Relaxed structures: F-43m ZnS(110) on Pm-3m SrTiO3(110)

3 cells of ZnS(110) on 3 of SrTiO3(110), with [1-1-2] along [1-11]; the film is strained by +2.8% and +2.8% in the plane and −1.8% along its normal. The learned potential PET-MAD placed the film on the substrate, for up to three pairs of terminations. DFT then relaxed up to 6 Å on each side of the interface, with the rest of the substrate held and the rest of the film rigid, and the same atoms of each slab alone.

The interface (63 O, 30 S, 21 Sr, 21 Ti and 30 Zn atoms), relaxed in r2SCAN+rVV10:
165
Lattice="3.902 5.5182 0 -7.804 5.5182 0 0 0 51.2" pbc="T T F"
O -5.85 4.438 6.89
O -1.948 4.438 6.89
O 1.954 4.438 6.89
O 0.002 2.602 7.796
O -3.9 8.12 7.796
O 0.002 8.12 7.796
Ti -1.95 3.034 7.919
Ti 1.952 3.034 7.919
Ti -1.95 8.552 7.919
Sr 0.002 0.075 7.972
Sr -3.901 5.593 7.972
Sr 0.001 5.593 7.972
O -5.852 6.721 9.209
O -1.95 6.721 9.209
O 1.952 6.721 9.209
O -1.952 3.964 9.469
O 1.951 3.964 9.469
O -1.952 9.482 9.469
Sr -3.901 2.793 10.742
Sr 0.001 2.793 10.742
O -3.902 5.501 10.704
O 0 5.502 10.704
Ti -5.851 5.583 10.696
Ti -1.949 5.583 10.696
Ti 1.953 5.583 10.696
Sr -3.901 8.312 10.742
O -3.902 11.02 10.704
O -1.951 1.38 12.089
O -5.853 4.139 12.089
O -1.951 4.139 12.089
O 1.951 4.139 12.089
O -5.853 6.898 12.089
O -1.951 6.898 12.089
Sr 0 0 13.468
O -3.902 2.759 13.468
Ti -1.951 2.759 13.468
O 0 2.759 13.468
Ti 1.951 2.759 13.468
Sr -3.902 5.518 13.468
Sr 0 5.518 13.468
O -3.902 8.277 13.468
Ti -1.951 8.277 13.468
O -1.951 1.38 14.848
O -5.853 4.139 14.848
O -1.951 4.139 14.848
O 1.951 4.139 14.848
O -5.853 6.898 14.848
O -1.951 6.898 14.848
O 0 0 16.227
Sr -3.902 2.759 16.227
Sr 0 2.759 16.227
Ti -5.853 5.518 16.227
O -3.902 5.518 16.227
Ti -1.951 5.518 16.227
O 0 5.518 16.227
Ti 1.951 5.518 16.227
Sr -3.902 8.277 16.227
O -1.951 1.38 17.607
O -5.853 4.139 17.607
O -1.951 4.139 17.607
O 1.951 4.139 17.607
O -5.853 6.898 17.607
O -1.951 6.898 17.607
Sr 0 0 18.987
O -3.902 2.759 18.987
Ti -1.951 2.759 18.987
O 0 2.759 18.987
Ti 1.951 2.759 18.987
Sr -3.902 5.518 18.987
Sr 0 5.518 18.987
O -3.902 8.277 18.987
Ti -1.951 8.277 18.987
O 1.975 4.141 20.329
O -5.856 4.168 20.317
O -1.967 4.171 20.267
O -5.875 6.919 20.437
O -1.941 6.925 20.413
O -1.943 1.405 20.454
Sr -0.005 2.763 21.697
O 0.005 5.424 21.708
O -3.91 5.537 21.735
Ti -1.944 5.539 21.75
Sr -0.033 8.243 21.684
Sr -3.875 8.293 21.71
Ti -5.86 5.536 21.753
Ti 1.941 5.554 21.775
O -3.896 10.98 21.78
O -2.034 3.869 22.854
O -1.874 9.426 22.95
O 1.958 3.932 23.005
O -1.889 6.654 23.239
O 1.914 6.593 23.325
O -5.874 6.673 23.319
Ti 1.926 2.849 24.411
Ti -2.014 2.928 24.415
Sr -3.845 5.651 24.41
O -0.044 2.66 24.451
O -3.833 8.164 24.48
Ti -1.889 8.494 24.52
Sr -0.038 5.438 24.645
Sr 3.867 5.507 24.612
O -0.029 7.977 24.607
O -2.133 4.321 25.419
O -5.689 4.514 25.474
O 2.005 4.067 25.752
S -7.032 6.573 27.381
S -1.969 7.964 27.439
Zn 1.437 3.341 27.531
Zn -5.56 4.756 27.496
S -0.4 4.688 27.639
Zn -0.171 6.838 28.131
S -3.92 5.372 29.183
Zn -0.453 0.486 29.278
Zn -1.888 4.189 29.302
Zn -3.27 7.633 29.323
S -4.981 9.229 29.337
S -2.358 1.9 29.426
Zn 1.41 3.22 31.16
S -0.52 4.597 31.205
Zn -5.114 4.983 31.168
S -6.985 6.44 31.195
Zn 0.095 6.861 31.238
S -1.847 8.202 31.153
Zn -0.545 0.423 33.047
S -2.461 1.815 33.047
Zn -1.846 4.102 33.047
S -3.762 5.494 33.047
Zn -3.147 7.781 33.047
S -5.062 9.172 33.047
Zn 1.406 3.182 34.912
S -0.51 4.574 34.912
Zn -5.098 5.022 34.912
S -7.013 6.413 34.912
Zn 0.105 6.861 34.912
S -1.811 8.253 34.912
Zn -0.545 0.423 36.777
S -2.461 1.815 36.777
Zn -1.846 4.102 36.777
S -3.762 5.494 36.777
Zn -3.147 7.781 36.777
S -5.062 9.172 36.777
Zn 1.406 3.182 38.642
S -0.51 4.574 38.641
Zn -5.098 5.022 38.642
S -7.013 6.413 38.641
Zn 0.105 6.861 38.642
S -1.811 8.253 38.641
Zn -0.555 0.418 40.48
S -2.477 1.808 40.52
Zn -1.856 4.097 40.48
S -3.777 5.487 40.52
Zn -3.156 7.776 40.48
S -5.078 9.165 40.52
Zn 1.399 3.178 42.439
S -0.514 4.571 42.365
Zn -5.104 5.018 42.439
S -7.017 6.411 42.365
Zn 0.098 6.857 42.439
S -1.815 8.25 42.365
Zn -2.211 3.969 43.782
Zn 2.991 5.809 43.782
Zn -3.512 7.648 43.782
S -2.527 1.789 44.316
S -3.827 5.468 44.316
S -5.128 9.147 44.316

The strained slab of F-43m ZnS(110) alone (30 S and 30 Zn atoms), relaxed in r2SCAN+rVV10:
60
Lattice="3.902 5.5182 0 -7.804 5.5182 0 0 0 30.24" pbc="T T F"
S -0.58 4.548 6.649
S -7.085 6.387 6.648
S -1.881 8.227 6.648
Zn 1.035 3.05 7.183
Zn -5.47 4.89 7.182
Zn -0.266 6.73 7.182
Zn -0.556 0.42 8.525
Zn -1.856 4.099 8.525
Zn -3.157 7.777 8.525
S -2.469 1.812 8.599
S -3.77 5.49 8.599
S -5.07 9.169 8.601
S -0.529 4.566 10.447
S -7.033 6.406 10.446
S -1.831 8.246 10.446
Zn 1.393 3.178 10.483
Zn -5.111 5.018 10.482
Zn 0.091 6.857 10.483
Zn -0.547 0.42 12.323
S -2.462 1.812 12.323
Zn -1.847 4.099 12.323
S -3.763 5.491 12.323
Zn -3.148 7.778 12.323
S -5.064 9.17 12.323
Zn 1.404 3.18 14.188
S -0.512 4.571 14.188
Zn -5.099 5.019 14.188
S -7.015 6.411 14.188
Zn 0.104 6.858 14.188
S -1.812 8.25 14.188
Zn -0.547 0.42 16.053
S -2.462 1.812 16.053
Zn -1.847 4.099 16.053
S -3.763 5.491 16.053
Zn -3.148 7.778 16.053
S -5.064 9.17 16.053
Zn 1.404 3.18 17.918
S -0.512 4.571 17.918
Zn -5.099 5.019 17.918
S -7.015 6.411 17.918
Zn 0.104 6.858 17.918
S -1.812 8.25 17.918
Zn -0.556 0.415 19.756
S -2.478 1.805 19.796
Zn -1.857 4.094 19.756
S -3.779 5.484 19.796
Zn -3.158 7.773 19.756
S -5.079 9.162 19.796
S -0.515 4.569 21.641
S -7.018 6.408 21.641
S -1.816 8.247 21.641
Zn 1.398 3.176 21.715
Zn -5.106 5.015 21.715
Zn 0.097 6.854 21.715
Zn -2.213 3.966 23.058
Zn 2.99 5.806 23.058
Zn -3.513 7.645 23.058
S -3.829 5.465 23.592
S 1.374 7.305 23.592
S -5.129 9.144 23.592
